Relaxed structures: TiGe2 on CdZnTe2(110)

The contact is strained to fit the semiconductor's face, in one or more orientations, and the learned potential PET-MAD chose the terminations. DFT then relaxed each cell, with the semiconductor's middle held.

A periodic cell with two interfaces (Cd28Ge69Te55Ti39Zn24), relaxed in r2SCAN:
215
Lattice="-8.9355 0 0 -4.4678 -12.7527 0 2.3587 -4.8354 46.2988" pbc="T T T"
Zn -8.936 -12.753 1.117
Zn -4.468 -12.753 1.117
Te -11.169 -11.288 1.117
Te -6.702 -11.288 1.117
Zn -8.935 -6.376 1.117
Zn -4.468 -6.376 1.117
Te -6.702 -4.912 1.117
Te -2.234 -4.912 1.117
Cd -11.169 -9.565 3.351
Cd -6.702 -9.565 3.351
Te -8.936 -7.841 3.351
Te -4.468 -7.841 3.351
Cd -6.702 -3.188 3.351
Cd -2.234 -3.188 3.351
Te -8.936 -1.464 3.351
Te -4.468 -1.464 3.351
Zn -8.936 -12.753 5.585
Zn -4.468 -12.753 5.585
Te -11.169 -11.288 5.585
Te -6.702 -11.288 5.585
Zn -8.935 -6.376 5.585
Zn -4.468 -6.376 5.585
Te -6.702 -4.912 5.585
Te -2.234 -4.912 5.585
Te -4.481 -1.574 7.729
Cd -11.187 -9.48 7.769
Cd -6.683 -9.5 7.784
Te -8.928 -7.798 7.833
Te -4.473 -7.765 7.835
Te 0.013 -1.559 7.761
Cd -6.714 -3.313 7.923
Cd -2.221 -3.273 7.87
Zn -8.953 -12.634 9.723
Zn -4.442 -12.778 9.897
Te -11.197 -11.269 9.926
Te -6.677 -11.325 9.912
Zn -8.916 -6.41 10.117
Zn -4.472 -6.412 10.16
Te -2.216 -4.921 10.187
Te -6.709 -4.916 10.281
Cd -2.227 -2.743 12.031
Te -9.044 -13.939 12.058
Te -8.97 -8.167 12.216
Te -4.53 -8.129 12.183
Te -4.385 -13.938 12.275
Cd -6.717 -10.066 12.426
Cd -11.239 -9.984 12.439
Cd -6.697 -3.135 12.511
Te -3.358 -4.691 14.099
Ti -4.491 -12.213 14.598
Ti -8.936 -9.45 14.634
Ti -4.434 -2.09 14.631
Ti -4.387 -7.088 14.755
Ge -6.729 -10.883 15.015
Ge -11.2 -10.788 15.008
Ge -6.701 -13.506 15.077
Ge -6.75 -3.275 15.153
Ge -6.675 -8.264 15.287
Ge -11.164 -13.443 15.724
Ge -2.213 -8.246 15.829
Ge -6.659 -5.775 15.977
Ge -2.279 -3.046 16.197
Ti -8.954 -12.18 16.518
Ti -4.463 -9.57 16.552
Ti 0.038 -1.896 16.613
Ti -8.843 -7.17 16.687
Ti -4.54 -4.46 16.687
Ge -8.942 -4.521 17.013
Ge -4.567 -12.101 17.327
Ge -8.874 -9.694 17.364
Ge -4.407 -7.036 17.402
Ge -4.591 -1.925 17.356
Ge -6.783 -13.396 17.943
Ge -2.238 -10.887 18.005
Ge -6.655 -8.411 17.96
Ge -2.158 -5.792 18
Ge -6.783 -3.255 18.104
Ti -11.247 -13.428 18.665
Ti -2.188 -8.366 18.726
Ti -6.675 -5.808 18.786
Ti -2.299 -3.243 18.845
Ti -6.711 -10.907 18.857
Ge -4.525 -14.713 19.421
Ge -8.918 -7.057 19.448
Ge -8.984 -12.174 19.471
Ge -4.447 -9.617 19.471
Ge -4.481 -4.533 19.487
Ge -8.964 -14.729 20.221
Ge -4.478 -12.169 20.202
Ge -8.938 -9.612 20.213
Ge -4.469 -7.079 20.223
Ge -0.018 -4.506 20.18
Ti -6.726 -13.438 20.873
Ti -2.248 -10.894 20.91
Ti -6.695 -8.355 20.907
Ti -2.24 -5.782 20.868
Ti -6.726 -3.259 20.917
Ge -11.184 -13.446 21.58
Ge -6.716 -10.899 21.647
Ge -2.227 -8.336 21.592
Ge -6.717 -5.806 21.6
Ge -2.253 -3.234 21.64
Ge -4.482 -14.708 22.33
Ge -4.472 -9.623 22.326
Ge -8.953 -12.174 22.382
Ge -8.936 -7.067 22.377
Ge -4.486 -4.529 22.369
Ti -0.006 -4.5 23.044
Ti -8.946 -14.727 23.059
Ti -4.484 -12.167 23.08
Ti -8.941 -9.618 23.064
Ti -4.477 -7.084 23.067
Ge -2.246 -10.89 23.748
Ge -2.239 -5.795 23.726
Ge -6.717 -3.234 23.747
Ge -6.712 -13.451 23.765
Ge -6.712 -8.348 23.764
Ge -11.17 -13.427 24.507
Ge -6.718 -10.914 24.517
Ge -2.234 -8.343 24.511
Ge -6.731 -5.78 24.491
Ge -2.24 -3.247 24.525
Ti -4.48 -9.629 25.133
Ti -4.468 -14.716 25.168
Ti -8.951 -7.074 25.242
Ti -4.481 -4.51 25.202
Ti -8.937 -12.174 25.307
Ge -8.953 -14.723 25.935
Ge -4.475 -7.075 25.897
Ge -4.463 -12.183 25.974
Ge -8.949 -9.622 25.957
Ge -0.019 -4.497 25.956
Ge -6.698 -8.382 26.614
Ge -2.239 -5.772 26.593
Ge -6.764 -3.211 26.645
Ge -6.675 -13.505 26.666
Ge -2.229 -10.869 26.662
Ti -2.233 -8.312 27.34
Ti -6.686 -5.813 27.316
Ti -11.176 -13.404 27.364
Ti -6.725 -10.934 27.385
Ti -2.216 -3.266 27.486
Ge -4.475 -9.587 28.079
Ge -8.904 -7.147 28.095
Ge -4.518 -4.468 28.057
Ge -8.959 -12.164 28.203
Ge -4.304 -14.749 28.57
Ge -4.517 -12.185 28.741
Ge -4.413 -6.995 28.66
Ge 0.078 -4.638 28.707
Ge -9.169 -14.645 28.914
Ge -8.948 -9.59 29.072
Ti -2.173 -5.817 29.345
Ti -6.7 -13.614 29.419
Ti -2.417 -10.838 29.445
Ti -6.59 -8.234 29.384
Ti -6.676 -3.512 29.412
Te -2.284 -3.433 30.382
Te -4.801 -9.819 30.841
Cd -4.374 -7.062 31.429
Te -6.82 -5.701 31.356
Cd -4.366 -14.349 31.465
Cd -8.605 -8.677 31.588
Cd -9.024 -14.386 31.688
Te -2.179 -12.464 31.768
Te -6.741 -12.632 31.961
Te -1.746 -6.616 32.038
Te -8.819 -16.155 33.911
Te -4.345 -15.977 33.888
Zn -6.649 -4.781 33.93
Zn -2.024 -4.798 34.003
Zn -2.197 -11.17 34.11
Te -8.783 -9.82 34.13
Te -4.374 -9.672 34.109
Zn -6.508 -11.182 34.294
Cd -8.83 -14.469 36.184
Cd -4.318 -14.419 36.236
Cd 0.109 -7.959 36.249
Te -6.6 -6.242 36.184
Te -2.095 -12.703 36.279
Cd -4.353 -7.948 36.305
Te -2.113 -6.233 36.267
Te -6.586 -12.769 36.372
Te -8.824 -16.126 38.478
Te -4.338 -16.124 38.484
Zn -6.585 -11.195 38.508
Zn -2.104 -11.207 38.485
Te -8.814 -9.726 38.471
Te -4.344 -9.743 38.491
Zn -6.583 -4.837 38.468
Zn -2.112 -4.81 38.504
Cd -8.811 -14.4 40.714
Cd -4.343 -14.4 40.714
Te -6.577 -12.676 40.714
Te -2.109 -12.676 40.714
Cd -4.343 -8.024 40.714
Cd 0.125 -8.024 40.714
Te -6.577 -6.3 40.714
Te -2.109 -6.3 40.714
Te -8.811 -16.124 42.948
Te -4.343 -16.124 42.948
Zn -6.577 -11.212 42.948
Zn -2.109 -11.212 42.948
Te -4.343 -9.747 42.948
Te 0.125 -9.747 42.948
Zn -6.577 -4.835 42.948
Zn -2.109 -4.835 42.948
Cd -8.811 -14.4 45.182
Cd -4.343 -14.4 45.182
Te -6.577 -12.676 45.182
Te -2.109 -12.676 45.182
Cd -4.343 -8.024 45.182
Cd 0.125 -8.024 45.182
Te -6.577 -6.3 45.182
Te -2.109 -6.3 45.182

A periodic cell with two interfaces (Cd24Ge56Te49Ti30Zn23), relaxed in r2SCAN:
182
Lattice="-8.9355 0 0 -4.4678 -12.7527 0 4.3737 0.1463 39.9555" pbc="T T T"
Te -11.169 -11.288 1.117
Te -6.702 -11.288 1.117
Zn -8.936 -6.376 1.117
Zn -4.468 -6.376 1.117
Te -6.702 -4.912 1.117
Te -2.234 -4.912 1.117
Zn -4.468 0 1.117
Zn 0 0 1.117
Cd -11.169 -9.565 3.351
Cd -6.702 -9.565 3.351
Te -8.935 -7.841 3.351
Te -4.468 -7.841 3.351
Cd -6.702 -3.188 3.351
Cd -2.234 -3.188 3.351
Te -8.935 -1.464 3.351
Te -4.468 -1.464 3.351
Te -11.169 -11.288 5.585
Te -6.702 -11.288 5.585
Zn -8.935 -6.376 5.585
Zn -4.468 -6.376 5.585
Te -6.702 -4.912 5.585
Te -2.234 -4.912 5.585
Zn -4.468 0 5.585
Zn 0 0 5.585
Cd -11.18 -9.583 7.819
Cd -6.711 -9.53 7.793
Te -8.958 -7.843 7.783
Te -4.464 -7.847 7.822
Cd -6.661 -3.19 7.801
Te -4.445 -1.457 7.819
Te -0.003 -1.525 7.771
Cd -2.255 -3.244 7.871
Zn -4.473 -12.688 9.869
Zn -8.884 -12.674 10.004
Te -6.652 -11.226 10.039
Zn -8.927 -6.381 10.007
Te -6.687 -4.939 10.022
Te -11.181 -11.269 10.063
Zn -4.477 -6.463 10.089
Te -2.262 -4.978 10.133
Cd -6.777 -2.869 11.896
Te -8.736 -8.093 12.047
Te -0.256 -1.448 12.13
Cd -2.298 -9.382 12.244
Te -4.411 -1.342 12.228
Te -4.58 -7.705 12.536
Cd -2.363 -3.409 12.505
Cd -6.608 -9.966 12.599
Ge -11.219 -11.365 14.12
Ge -2.099 -5.947 14.071
Ge -6.683 -3.922 14.317
Ti -9.077 -12.621 14.672
Ti -4.411 -10.041 14.75
Ti -9.077 -7.453 14.715
Ti 0.074 -2.481 14.668
Ti -4.468 -5.094 14.846
Ge -6.762 -11.277 15.022
Ge -6.74 -6.477 15.189
Ge -2.32 -3.499 15.319
Ge -6.791 -1.111 15.253
Ge -2.266 -8.791 15.353
Ge -4.573 -12.633 15.889
Ge -8.976 -10.036 15.884
Ge -0.034 -4.988 15.853
Ge -4.56 -2.353 15.943
Ge -4.539 -7.585 16.068
Ti -6.777 -8.807 16.738
Ti -2.308 -1.116 16.726
Ti -2.323 -11.321 16.805
Ti -2.365 -6.238 16.758
Ti -6.746 -3.667 16.895
Ge -9.007 -12.586 17.45
Ge -4.563 -10.101 17.499
Ge -9.03 -7.512 17.508
Ge -4.545 -4.964 17.547
Ge -0.07 -2.406 17.472
Ge -6.772 -6.248 18.127
Ge -6.78 -1.113 18.142
Ge -6.785 -11.35 18.155
Ge -2.329 -8.796 18.184
Ge -2.297 -3.678 18.185
Ti -4.548 -12.6 18.85
Ti -8.989 -10.059 18.848
Ti -0.068 -4.955 18.83
Ti -4.556 -2.427 18.831
Ti -4.544 -7.503 18.918
Ge -2.307 -11.324 19.62
Ge -6.777 -8.763 19.597
Ge -2.294 -6.228 19.614
Ge -2.32 -1.143 19.569
Ge -6.787 -3.697 19.662
Ge -9.008 -12.609 20.344
Ge -8.999 -7.483 20.348
Ge -4.556 -10.064 20.356
Ge -4.54 -4.96 20.364
Ge -0.081 -2.421 20.36
Ti -6.77 -11.345 21.033
Ti -6.763 -1.139 20.994
Ti -2.334 -8.777 21.052
Ti -2.308 -3.693 21.11
Ti -6.767 -6.218 21.157
Ge -8.995 -10.023 21.744
Ge -4.536 -12.639 21.769
Ge -4.525 -7.494 21.811
Ge -4.566 -2.428 21.83
Ge -0.087 -4.969 21.857
Ge -2.3 -11.323 22.428
Ge -2.317 -1.166 22.411
Ge -6.756 -8.724 22.473
Ge -2.321 -6.258 22.549
Ge -6.798 -3.686 22.509
Ti -8.994 -12.624 23.169
Ti -4.544 -10.046 23.187
Ti -9.029 -7.529 23.276
Ti -4.557 -4.971 23.257
Ti -0.099 -2.362 23.263
Ge -6.748 -11.324 23.868
Ge -2.37 -8.81 23.937
Ge -6.741 -1.119 23.877
Ge -2.334 -3.745 24.03
Ge -6.733 -6.255 24.084
Ge -8.994 -10.088 24.473
Ge -4.504 -12.525 24.563
Ge -0.05 -4.989 24.691
Ge -4.533 -2.508 24.759
Ge -4.557 -7.459 25.014
Ti -2.311 -1.073 25.112
Ti -2.181 -11.394 25.231
Ti -6.731 -8.943 25.23
Ti -6.977 -3.438 25.329
Ti -2.101 -6.424 25.427
Ge -8.851 -12.578 25.92
Ge 0.116 -7.681 26.017
Ge -0.33 -2.431 26.009
Te 2.117 -0.944 26.92
Te -2.126 -9.291 27.028
Te -6.494 -10.767 27.339
Zn -4.486 -6.506 27.501
Zn -0.582 -0.262 27.464
Te -6.649 -4.827 27.724
Te -2.374 -4.807 27.685
Zn -0.046 -6.105 27.958
Te -4.525 -1.162 29.818
Cd -6.76 -9.484 29.874
Te -4.579 -7.693 29.921
Cd -6.678 -2.928 29.9
Te -0.16 -1.341 29.922
Cd -2.272 -9.282 29.959
Te 0.015 -7.67 30.082
Cd -2.462 -2.966 30.068
Zn -4.581 -12.59 32.129
Te -6.813 -11.149 32.132
Te -2.323 -11.142 32.072
Zn -4.589 -6.219 32.143
Te -6.772 -4.704 32.127
Zn -4.561 0.077 32.105
Zn -0.036 -6.163 32.22
Te -2.327 -4.801 32.163
Cd -6.796 -9.418 34.371
Cd -2.328 -9.418 34.371
Te -4.562 -7.695 34.371
Te -0.094 -7.695 34.371
Cd -2.328 -3.042 34.371
Cd 2.14 -3.042 34.371
Te -4.562 -1.318 34.371
Te -0.094 -1.318 34.371
Zn -9.03 -12.606 36.605
Zn -4.562 -12.606 36.605
Te -6.796 -11.142 36.605
Te -2.328 -11.142 36.605
Zn -4.562 -6.23 36.605
Zn -0.094 -6.23 36.605
Te -2.328 -4.765 36.605
Te 2.14 -4.765 36.605
Cd -6.796 -9.418 38.839
Cd -2.328 -9.418 38.839
Te -4.562 -7.695 38.839
Te -0.094 -7.695 38.839
Cd -2.328 -3.042 38.839
Cd 2.14 -3.042 38.839
Te -4.562 -1.318 38.839
Te -0.094 -1.318 38.839

A periodic cell with two interfaces (Cd24Ge64Te52Ti38Zn24), relaxed in r2SCAN:
202
Lattice="-4.4678 6.3763 0 -13.4033 -6.3763 0 7.3815 1.8277 42.582" pbc="T T T"
Te -11.169 -4.912 1.117
Zn -13.403 0 1.117
Zn -8.935 0 1.117
Zn -4.468 0 1.117
Zn 0 0 1.117
Te -11.169 1.464 1.117
Te -6.702 1.464 1.117
Te -2.234 1.464 1.117
Cd -11.169 -3.188 3.351
Cd -6.702 -3.188 3.351
Te -13.403 -1.464 3.351
Te -8.936 -1.465 3.351
Te -4.468 -1.465 3.351
Cd -6.702 3.188 3.351
Cd -2.234 3.188 3.351
Te -4.468 4.912 3.351
Te -11.169 -4.912 5.585
Zn -13.403 0 5.585
Zn -8.935 0 5.585
Zn -4.468 0 5.585
Zn 0 0 5.585
Te -11.169 1.464 5.585
Te -6.702 1.464 5.585
Te -2.234 1.464 5.585
Te -13.411 -1.506 7.712
Cd -11.142 -3.184 7.844
Cd -6.72 -3.169 7.809
Te -4.484 -1.474 7.838
Cd -6.711 3.201 7.804
Te -4.453 4.902 7.769
Te -8.947 -1.421 7.859
Cd -2.253 3.152 7.851
Zn -13.429 0.03 9.865
Zn 0.079 0.041 9.95
Te -2.27 1.324 9.982
Te -6.703 1.427 9.995
Te -11.109 -4.857 10.107
Zn -8.988 0.053 10.128
Te -11.224 1.517 10.066
Zn -4.508 -0.117 10.188
Te -13.431 -1.806 11.713
Cd -6.687 3.42 11.978
Te -4.396 4.983 12.124
Cd -6.795 -2.987 12.19
Cd -2.38 3.06 12.178
Cd -11.089 -3.341 12.543
Te -4.489 -1.457 12.526
Te -9.038 -1.239 12.511
Te -6.492 1.355 14.036
Zn -13.183 -0.892 14.068
Te -11.908 1.404 14.368
Te -2.629 1.566 14.59
Ti -9.196 0.529 14.861
Ge -11.932 -3.018 15.05
Ge -4.208 5.466 15.061
Zn -5.387 3.387 15.533
Ge -1.647 5.704 15.615
Ti -4.793 -0.423 15.736
Ti -9.417 -2.725 15.962
Ge -7.211 -1.411 15.964
Ti -0.292 1.49 16.038
Te -9.329 2.978 16.108
Ti -11.692 -0.644 16.53
Ti -2.759 3.572 16.595
Ge -10.962 -4.805 16.667
Ge -2.727 -1.697 16.697
Ti -7.12 1.525 16.672
Ge -0.101 3.735 17.201
Ge -9.112 -0.469 17.278
Ge -4.457 1.546 17.341
Ge -12.703 1.616 17.411
Ge -3.828 5.784 17.619
Ge -6.083 -0.584 18.144
Ge -10.689 -2.671 18.198
Ge -1.721 1.468 18.166
Ti -1.082 5.842 18.348
Ti -10.04 1.589 18.381
Ti -5.49 3.661 18.426
Ti -7.935 -2.631 18.885
Ti -3.432 -0.55 18.951
Ti 1.028 1.567 18.98
Ge -11.78 -0.522 19.142
Ge -7.341 1.658 19.157
Ge -2.736 3.658 19.182
Ge -9.643 -4.77 19.722
Ge -5.161 -2.619 19.661
Ge -0.731 -0.55 19.79
Ge -8.995 -0.524 19.936
Ge -0.067 3.704 19.949
Ge -4.536 1.58 19.983
Ge -11.359 1.61 20.581
Ge -6.933 3.729 20.576
Ge -2.438 5.83 20.6
Ti -10.746 -2.648 20.797
Ti -6.306 -0.508 20.785
Ti -1.813 1.586 20.814
Ti -13.112 -0.534 21.405
Ti -8.648 1.57 21.45
Ti -4.166 3.716 21.412
Ge -8.009 -2.666 21.569
Ge -3.532 -0.526 21.598
Ge 0.927 1.589 21.603
Ge -10.391 -0.529 22.219
Ge -5.928 1.58 22.245
Ge -1.436 3.716 22.227
Ge -9.731 -4.777 22.381
Ge -5.269 -2.645 22.359
Ge -0.829 -0.539 22.464
Ge -7.647 -0.548 23.046
Ge 1.291 3.71 23.045
Ge -3.154 1.579 23.068
Ti -11.467 1.611 23.199
Ti -6.993 3.719 23.203
Ti -2.521 5.848 23.227
Ti -9.373 -2.657 23.848
Ti -4.913 -0.527 23.832
Ti -0.416 1.594 23.874
Ge -4.288 3.71 24.012
Ge 0.225 5.847 24.024
Ge -8.716 1.608 24.072
Ge -6.617 -2.68 24.721
Ge -2.18 -0.553 24.733
Ge 2.312 1.605 24.699
Ge -10.428 -0.484 24.872
Ge -5.978 1.62 24.93
Ge -1.52 3.678 24.915
Ge -8.387 -4.738 25.436
Ge -3.892 -2.622 25.466
Ge 0.578 -0.544 25.466
Ti -7.669 -0.503 25.647
Ti -3.288 1.55 25.681
Ti 1.224 3.753 25.68
Ti -5.678 3.825 26.217
Ti -1.196 5.884 26.222
Ge -5.031 -0.515 26.417
Ti -9.981 1.585 26.405
Ge -9.43 -2.609 26.493
Ge -0.592 1.453 26.558
Ge -11.96 -0.485 27.013
Ge -3.101 3.61 27.091
Ge -7.244 1.669 27.343
Ge 2.114 1.675 27.34
Ge -6.643 -2.722 27.406
Ge -0.477 3.789 27.79
Ge -8.895 -0.46 27.949
Ti -3.941 -2.503 28.044
Ti 0.629 -0.571 28.048
Ti -8.524 -4.696 28.054
Ge -1.908 -0.912 28.232
Ge -4.014 0.574 28.369
Ti 2.556 3.879 28.602
Ti -6.329 -0.544 28.764
Ti -1.83 1.811 28.804
Ge -1.329 6.215 28.806
Ge -10.977 0.302 29.126
Zn -6.252 3.036 29.45
Ti -8.661 1.452 29.735
Te -3.737 3.714 30.114
Te -8.751 -3.054 30.286
Te 0.511 3 30.368
Te -5.217 -2.487 30.518
Zn 2.783 1.492 30.572
Te -6.564 0.793 31.352
Te -1.694 0.539 32.329
Cd -3.506 -1.481 32.414
Cd -8.274 -1.212 32.529
Te -10.534 0.449 32.468
Cd 0.74 4.995 32.477
Cd -3.991 5.14 32.534
Te 2.883 0.22 32.825
Te -3.857 -3.066 34.733
Te -8.211 -3.017 34.718
Zn -10.549 1.728 34.732
Zn -1.547 1.726 34.694
Te -3.782 3.316 34.716
Zn 2.932 1.911 34.836
Te 0.659 3.281 34.752
Zn -6.043 2.226 35.209
Cd -8.256 -1.36 36.997
Cd -3.788 -1.36 36.997
Te -10.49 0.363 36.997
Te -6.022 0.363 36.997
Te -1.554 0.363 36.997
Te 2.914 0.363 36.997
Cd -3.788 5.016 36.997
Cd 0.68 5.016 36.997
Te -3.788 -3.084 39.231
Zn -10.49 1.828 39.231
Zn -6.022 1.828 39.231
Zn -1.554 1.828 39.231
Zn 2.914 1.828 39.231
Te -3.788 3.292 39.231
Te 0.68 3.292 39.231
Te 5.148 3.292 39.231
Cd -8.256 -1.36 41.465
Cd -3.788 -1.36 41.465
Te -6.022 0.363 41.465
Te -1.554 0.363 41.465
Te 2.914 0.363 41.465
Cd -3.788 5.016 41.465
Cd 0.68 5.016 41.465
Te 2.914 6.74 41.465

A periodic cell with two interfaces (Cd27Ge69Te53Ti38Zn24), relaxed in r2SCAN:
211
Lattice="4.4678 6.3763 0 -13.4033 6.3763 0 -1.0197 -2.8982 44.1944" pbc="T T T"
Zn 0 0 1.117
Te -2.234 1.464 1.117
Zn -8.935 6.376 1.117
Zn -4.468 6.376 1.117
Zn 0 6.376 1.117
Te -11.169 7.841 1.117
Te -6.702 7.841 1.117
Te -2.234 7.841 1.117
Cd -6.702 3.188 3.351
Cd -2.234 3.188 3.351
Cd 2.234 3.188 3.351
Te -8.935 4.912 3.351
Te -4.468 4.912 3.351
Te 0 4.912 3.351
Cd -6.702 9.565 3.351
Te -8.935 11.288 3.351
Zn 0 0 5.585
Te -2.234 1.465 5.585
Zn -8.936 6.376 5.585
Zn -4.468 6.376 5.585
Zn 0 6.376 5.585
Te -11.169 7.841 5.585
Te -6.702 7.841 5.585
Te -2.234 7.841 5.585
Te 0.008 4.877 7.714
Te -8.955 11.207 7.73
Cd -2.245 3.202 7.827
Te -8.883 4.898 7.795
Cd -6.654 9.571 7.821
Cd 2.215 3.133 7.867
Cd -6.671 3.156 7.873
Te -4.474 4.934 7.869
Zn -0.069 6.467 9.799
Zn -0.059 -0.071 9.893
Te -2.24 1.459 10.044
Zn -4.533 6.523 10.024
Te -11.18 7.643 9.979
Zn -8.847 6.302 10.068
Te -6.74 7.978 10.118
Te -2.254 7.887 10.219
Te 0.195 4.749 11.781
Te -9.116 11.05 12.103
Te -8.63 4.849 12.248
Cd -1.909 2.884 12.47
Cd -6.508 9.682 12.477
Te -4.903 5.534 12.63
Cd -10.924 8.592 12.573
Cd -1.226 7.428 12.942
Ge -4.291 3.094 14.042
Ge -8.841 6.616 14.414
Ti -0.629 -0.255 14.489
Ge 0.155 2.248 14.471
Ti 0.099 5.063 14.479
Ti -4.184 7.399 14.47
Ti -8.777 9.518 14.56
Ge -6.639 8.182 14.803
Ge -2.996 0.746 14.911
Ti -6.621 5.395 14.942
Ge -6.84 2.76 15.042
Ge -2.299 5.794 14.961
Ge 2.235 3.895 15.116
Ge -11.612 5.018 15.182
Ti -2.063 3.09 15.342
Ti -11.072 7.556 15.268
Ge -4.817 6.02 16.661
Ge -0.478 6.74 16.701
Ge -4.885 8.973 16.68
Ti -4.899 3.25 16.842
Ti -9.409 5.417 16.846
Ge -9.337 11.139 16.84
Ge -9.282 8.219 16.921
Ti -0.451 1.144 16.979
Ge -0.385 3.95 16.986
Ge -7.324 3.993 17.4
Ge -7.224 6.767 17.397
Ti -2.798 7.549 17.377
Ti -7.237 9.69 17.424
Ge 1.69 2.596 17.511
Ge -2.829 4.646 17.518
Ti 1.657 5.417 17.524
Ge -2.881 1.784 17.552
Ge -11.757 6.155 17.609
Ge -5.546 4.716 19.235
Ti -5.526 7.567 19.175
Ge -1.093 -0.26 19.347
Ge -5.567 1.854 19.257
Ge -10.007 4.011 19.256
Ti -1.083 5.415 19.29
Ge -9.988 6.875 19.342
Ti -9.994 9.686 19.293
Ge -1.09 2.574 19.353
Ge -7.95 2.602 19.894
Ti -3.497 3.31 19.948
Ti -7.932 5.439 19.901
Ge -3.486 6.151 19.881
Ge -7.901 8.274 19.875
Ge -3.501 0.456 19.959
Ti 0.996 1.174 19.983
Ge 0.989 4.001 19.956
Ge -12.412 4.715 19.96
Ti -6.189 3.334 21.631
Ti -1.741 1.187 21.718
Ge -1.729 4.037 21.712
Ge 2.74 4.733 21.745
Ti -10.656 5.456 21.673
Ge -6.179 6.174 21.652
Ge -1.743 6.867 21.696
Ge -10.655 8.288 21.732
Ge -6.184 9.002 21.709
Ge 0.347 -0.217 22.346
Ge -4.136 1.921 22.347
Ge -8.579 4.05 22.31
Ge -8.582 6.88 22.342
Ti -8.581 9.698 22.339
Ge 0.321 2.612 22.392
Ge -4.123 4.757 22.357
Ti 0.33 5.456 22.367
Ti -4.13 7.588 22.35
Ge -2.385 -0.184 24.113
Ge -6.869 1.982 24.108
Ge -6.843 4.806 24.12
Ti -6.855 7.61 24.125
Ge -2.374 2.665 24.193
Ti 2.076 3.33 24.18
Ge -11.347 4.067 24.157
Ti -2.412 5.473 24.236
Ge -11.298 6.931 24.156
Ge -4.776 0.553 24.682
Ti -9.236 5.503 24.742
Ge -4.784 6.232 24.738
Ti -0.32 1.205 24.824
Ge -9.305 2.697 24.797
Ti -4.79 3.407 24.819
Ge -0.31 4.041 24.82
Ge -13.756 4.778 24.768
Ge -9.201 8.358 24.814
Ti -7.488 3.437 26.428
Ti -11.965 5.51 26.439
Ti -3.003 1.19 26.479
Ge 1.372 1.957 26.647
Ge 1.457 4.834 26.648
Ge -7.497 6.172 26.587
Ge -3.019 7.102 26.592
Ge -3.032 4.04 26.659
Ge -7.493 9.184 26.774
Ge -5.358 1.978 27.037
Ti -0.964 5.572 26.998
Ge -9.879 6.943 27.103
Ti -9.948 9.745 27.132
Ge -0.904 -0.224 27.177
Ge -9.825 4.175 27.17
Ge -5.374 4.978 27.245
Ti -5.444 7.727 27.239
Ge -1.002 2.787 27.421
Ti 0.889 3.7 29.072
Te -4.179 -0.014 29.247
Te -6.251 3.282 29.181
Cd -3.086 6.069 29.165
Cd -12.172 6.341 29.253
Cd -7.981 6.662 29.367
Te -10.127 8.785 29.818
Te -5.453 7.938 29.988
Te -0.951 1.931 30.115
Te -12.103 5.009 31.824
Te -3.172 4.959 31.801
Zn -9.979 3.419 31.934
Te -7.917 5.097 31.858
Zn -5.572 3.863 31.967
Te 1.293 4.817 32.075
Zn -0.953 3.482 32.234
Zn -9.82 9.954 32.195
Te -5.531 2.125 34.026
Cd -3.249 6.699 34.041
Cd -3.34 0.357 34.093
Cd -12.14 6.681 34.102
Cd -7.718 6.656 34.199
Te -5.495 8.381 34.186
Te -1.032 1.934 34.327
Te -9.908 8.38 34.287
Te -3.25 4.984 36.322
Zn -9.962 3.48 36.394
Zn -5.467 3.477 36.359
Zn -1.021 3.518 36.437
Te -7.711 4.915 36.399
Te -12.178 4.961 36.364
Te 1.19 4.987 36.36
Zn -9.968 9.914 36.433
Cd -3.254 0.29 38.61
Te -9.955 2.014 38.61
Te -5.488 2.014 38.61
Te -1.02 2.014 38.61
Cd -12.189 6.666 38.61
Cd -7.721 6.666 38.61
Cd -3.254 6.666 38.61
Te -9.955 8.39 38.61
Te -3.254 -1.434 40.844
Zn -9.955 3.478 40.844
Zn -5.488 3.478 40.844
Zn -1.02 3.478 40.844
Te -12.189 4.943 40.844
Te -7.721 4.943 40.844
Te -3.254 4.943 40.844
Zn -9.955 9.854 40.844
Cd -3.254 0.29 43.078
Te -9.955 2.014 43.078
Te -5.488 2.014 43.078
Te -1.02 2.014 43.078
Cd -12.189 6.666 43.078
Cd -7.721 6.666 43.078
Cd -3.254 6.666 43.078
Te -9.955 8.39 43.078
